Relaxed point defects in CaPd4Al (Cmmm)

Each is one defect in a periodic cell, named by the atoms that it adds and removes. Nearby atoms may have rearranged, and its site needn't be the most stable one. Unless it was free, the lattice is the bulk crystal's, which may come from another functional.

One interstitial B atom (Al8BCa8Pd32), relaxed in r2SCAN with the lattice free:
49
Lattice="-5.632 -8.7236 0 -5.5937 8.6991 0 5.6129 0.0122 -8.7561" pbc="T T T"
Pd 1.405 -2.147 -6.745
Al -0.032 -4.349 -6.571
Pd -4.208 -2.159 -6.646
Al -2.807 0.018 -6.587
Al 2.842 0.055 -6.571
Pd -4.197 2.214 -6.644
Pd -1.392 2.203 -6.564
Pd 1.413 2.191 -6.644
Al 0.023 4.388 -6.587
Pd -1.411 -6.509 -6.548
Pd -1.445 -2.16 -6.483
Pd -1.338 6.565 -6.483
Pd -2.89 -7.302 -4.397
Ca -2.741 -4.346 -4.415
Pd -5.458 -2.957 -4.375
Pd 0.155 -2.945 -4.442
Pd -2.958 -1.361 -4.375
Ca -5.675 0.027 -4.415
Ca -0.062 0.04 -4.402
Pd -2.871 1.41 -4.42
Pd -5.526 2.983 -4.397
Pd 0.087 2.996 -4.42
Ca -2.721 4.366 -4.402
Pd -2.938 7.35 -4.442
Pd -7.058 -2.172 -2.334
Pd -1.357 -2.146 -2.334
Pd -7.005 2.19 -2.254
Pd -1.392 2.203 -2.27
Pd -4.216 -6.497 -2.174
Al -5.644 -4.361 -2.247
Al -8.42 0.006 -2.231
Al -2.771 0.043 -2.247
Pd -4.2 2.179 -2.174
Al -5.59 4.375 -2.231
Pd -4.189 6.552 -2.171
Pd -4.208 -2.159 -2.072
Pd -5.726 -5.723 -0.031
Pd -5.953 -3.008 -0.031
B -4.208 -2.159 -0.031
Pd -8.322 -1.411 -0.031
Pd -2.463 -1.31 -0.031
Ca -11.04 0.065 -0.031
Ca -5.637 0.162 -0.031
Pd -8.35 1.357 -0.031
Pd -2.69 1.405 -0.031
Pd -5.659 3.024 -0.031
Ca -8.372 4.219 -0.031
Ca -2.97 4.316 -0.031
Pd -5.687 5.792 -0.031
